Relaxed structures: P63/mmc Mg(10-10) on Pmn21 Cu3PSe4(010)

6 cells of Mg(10-10) on 2 of Cu3PSe4(010), with [1-210] along [001]; the film is strained by +1.2% and −2.8% in the plane and +0.3% along its normal. The learned potential PET-MAD placed the film on the substrate, for up to three pairs of terminations. DFT then relaxed up to 6 Å on each side of the interface, with the rest of the substrate held and the rest of the film rigid, and the same atoms of each slab alone.

The interface (Cu48Mg60P16Se64), relaxed in r2SCAN+rVV10:
188
Lattice="6.3565 0 0 0 15.2758 0 0 0 51.84" pbc="T T F"
Se 5.695 2.011 6.767
Se 5.686 5.642 6.775
Se 5.695 9.649 6.767
Se 5.686 13.28 6.775
Cu 3.594 1.846 7.696
Se 2.315 3.816 7.668
Cu 3.582 5.785 7.697
Cu 3.594 9.484 7.696
Se 2.315 11.454 7.668
Cu 3.582 13.423 7.697
P 0.046 3.826 7.903
P 0.046 11.464 7.903
Cu 6.117 0.007 8.06
Cu 6.117 7.645 8.06
Se 2.298 -0.001 8.261
Se 2.298 7.637 8.261
Cu 3.202 3.82 9.92
Cu 3.202 11.457 9.92
Se 5.607 3.821 10.04
Se 5.607 11.459 10.04
P 3.193 0.001 10.319
P 3.193 7.638 10.319
Se 5.462 -0.001 10.354
Se 5.462 7.637 10.354
Cu 0.087 1.963 11.249
Cu 0.087 9.601 11.249
Se 2.456 1.857 11.342
Cu 0.087 5.675 11.253
Se 2.456 5.781 11.342
Se 2.456 9.495 11.342
Cu 0.087 13.313 11.253
Se 2.456 13.419 11.342
Se 5.634 1.962 13.5
Se 5.634 5.676 13.5
Se 5.634 9.6 13.5
Se 5.634 13.314 13.5
Cu 3.27 1.874 13.599
Cu 3.27 5.764 13.599
Cu 3.27 9.512 13.599
Cu 3.27 13.402 13.599
Se 2.288 3.819 14.545
Se 2.288 11.457 14.545
P 0.021 3.819 14.59
P 0.021 11.457 14.59
Cu 0.001 0 14.724
Cu 0.001 7.638 14.724
Se 2.4 0 14.783
Se 2.4 7.638 14.783
Se 5.578 3.819 16.698
Se 5.578 11.457 16.698
Cu 3.18 3.819 16.756
Cu 3.18 11.457 16.756
P 3.2 0 16.89
Se 5.466 0 16.936
P 3.2 7.638 16.89
Se 5.466 7.638 16.936
Cu 0.092 1.945 17.881
Cu 0.092 5.693 17.881
Cu 0.092 9.583 17.881
Cu 0.092 13.331 17.881
Se 2.456 1.857 17.981
Se 2.456 5.781 17.981
Se 2.456 9.495 17.981
Se 2.456 13.419 17.981
Se 5.634 1.962 20.139
Se 5.634 5.676 20.139
Se 5.634 9.6 20.139
Se 5.634 13.314 20.139
Cu 3.27 1.874 20.238
Cu 3.27 5.764 20.238
Cu 3.27 9.512 20.238
Cu 3.27 13.402 20.238
P 0.021 3.819 21.229
Se 2.288 3.819 21.184
P 0.021 11.457 21.229
Se 2.288 11.457 21.184
Cu 0.001 0 21.363
Se 2.4 0 21.422
Cu 0.001 7.638 21.363
Se 2.4 7.638 21.422
Se 5.578 3.819 23.337
Se 5.578 11.457 23.337
Cu 3.18 3.819 23.395
Cu 3.18 11.457 23.395
P 3.2 0 23.529
P 3.2 7.638 23.529
Se 5.466 0 23.575
Se 5.466 7.638 23.575
Cu 0.092 1.945 24.52
Cu 0.092 5.693 24.52
Cu 0.092 9.583 24.52
Cu 0.092 13.331 24.52
Se 2.456 1.857 24.62
Se 2.456 5.781 24.62
Se 2.456 9.495 24.62
Se 2.456 13.419 24.62
Se 5.631 1.921 26.723
Se 5.648 13.29 26.717
Se 5.564 5.626 26.752
Cu 3.296 13.331 26.821
Cu 3.26 2.069 26.913
Cu 3.162 5.76 26.91
Cu 3.37 9.607 26.875
Se 5.742 9.651 26.852
Se 2.361 0.033 27.775
Cu 0.258 7.602 27.804
P 6.3 3.768 27.854
Se 2.324 11.498 27.935
P 0.054 11.566 28.028
Cu 6.323 15.237 28.006
Se 2.206 3.884 28.112
Se 2.612 7.719 28.158
Se 5.108 3.239 29.762
P 2.934 14.633 29.819
Se 5.736 7.02 29.952
Cu 5.964 12.268 30.104
Se 5.245 14.633 30.094
P 3.471 7.024 30.229
Cu 2.376 12.484 30.195
Cu 2.897 4.851 30.323
Cu 6.321 1.378 30.542
Se 4.156 10.854 30.876
Se 2.291 1.323 31.002
Cu 5.328 4.97 31.273
Cu 3.663 8.601 31.912
Se 1.227 9.184 32.039
Se 1.315 4.681 32.243
Se 1.001 12.976 32.27
Mg 6.275 7.029 32.505
Mg 5.856 10.886 32.78
Mg 4.044 0.95 32.922
Mg 3.436 6.12 32.925
Mg 2.848 11.132 33.05
Mg 0.755 0.855 33.153
Mg 5.521 3.751 33.767
Mg 5.434 13.677 34.145
Mg 2.408 3.467 34.284
Mg 4.624 8.626 34.437
Mg 2.428 13.809 34.379
Mg 1.615 8.689 34.504
Mg 5.216 1.096 35.81
Mg 5.168 6.079 35.909
Mg 5.002 11.248 35.899
Mg 2.055 1.037 36.004
Mg 1.997 6.113 36.016
Mg 1.878 11.262 36.109
Mg 0.468 3.592 36.878
Mg 0.431 13.808 36.947
Mg 3.674 3.597 37.002
Mg 0.155 8.687 37.038
Mg 3.383 8.682 37.094
Mg 3.666 13.804 37.068
Mg 0.373 1.06 38.835
Mg 3.552 1.06 38.835
Mg 0.373 6.152 38.835
Mg 3.552 6.152 38.835
Mg 0.373 11.244 38.835
Mg 3.552 11.244 38.835
Mg 1.963 3.606 39.745
Mg 5.141 3.606 39.745
Mg 1.963 8.698 39.745
Mg 5.141 8.698 39.745
Mg 1.963 13.79 39.745
Mg 5.141 13.79 39.745
Mg 1.96 1.061 41.6
Mg 5.139 1.061 41.6
Mg 1.96 6.153 41.6
Mg 5.139 6.153 41.6
Mg 1.96 11.245 41.6
Mg 5.139 11.245 41.6
Mg 0.37 3.605 42.457
Mg 3.548 3.605 42.457
Mg 0.37 8.697 42.457
Mg 3.548 8.697 42.457
Mg 0.37 13.789 42.457
Mg 3.548 13.789 42.457
Mg 0.369 1.059 44.371
Mg 3.547 1.059 44.371
Mg 0.369 6.151 44.371
Mg 3.547 6.151 44.371
Mg 0.369 11.243 44.371
Mg 3.547 11.243 44.371
Mg 1.958 3.604 45.159
Mg 5.136 3.604 45.159
Mg 1.958 8.696 45.159
Mg 5.136 8.696 45.159
Mg 1.958 13.788 45.159
Mg 5.136 13.788 45.159

The strained slab of P63/mmc Mg(10-10) alone (Mg60), relaxed in r2SCAN+rVV10:
60
Lattice="6.3565 0 0 0 15.2758 0 0 0 25.6" pbc="T T F"
Mg 0.388 1.055 6.933
Mg 3.566 1.055 6.933
Mg 0.388 6.147 6.933
Mg 3.566 6.147 6.933
Mg 0.388 11.239 6.933
Mg 3.566 11.239 6.933
Mg 1.978 3.6 7.718
Mg 5.156 3.6 7.718
Mg 1.978 8.692 7.718
Mg 5.156 8.692 7.718
Mg 1.978 13.784 7.718
Mg 5.156 13.784 7.718
Mg 1.978 1.054 9.633
Mg 5.157 1.054 9.633
Mg 1.978 6.146 9.633
Mg 5.157 6.146 9.633
Mg 1.978 11.238 9.633
Mg 5.157 11.238 9.633
Mg 0.39 3.6 10.491
Mg 3.568 3.6 10.491
Mg 0.39 8.692 10.491
Mg 3.568 8.692 10.491
Mg 0.39 13.784 10.491
Mg 3.568 13.784 10.491
Mg 0.39 1.054 12.344
Mg 3.568 1.054 12.344
Mg 0.39 6.146 12.344
Mg 3.568 6.146 12.344
Mg 0.39 11.238 12.344
Mg 3.568 11.238 12.344
Mg 1.979 3.6 13.254
Mg 5.157 3.6 13.254
Mg 1.979 8.692 13.254
Mg 5.157 8.692 13.254
Mg 1.979 13.784 13.254
Mg 5.157 13.784 13.254
Mg 1.977 1.055 15.108
Mg 5.155 1.055 15.108
Mg 1.977 6.147 15.108
Mg 5.155 6.147 15.108
Mg 1.977 11.239 15.108
Mg 5.155 11.239 15.108
Mg 0.386 3.599 15.965
Mg 3.564 3.599 15.965
Mg 0.386 8.691 15.965
Mg 3.564 8.691 15.965
Mg 0.386 13.783 15.965
Mg 3.564 13.783 15.965
Mg 0.385 1.053 17.88
Mg 3.563 1.053 17.88
Mg 0.385 6.145 17.88
Mg 3.563 6.145 17.88
Mg 0.385 11.237 17.88
Mg 3.563 11.237 17.88
Mg 1.974 3.599 18.668
Mg 5.152 3.599 18.668
Mg 1.974 8.691 18.668
Mg 5.152 8.691 18.668
Mg 1.974 13.782 18.668
Mg 5.152 13.782 18.668
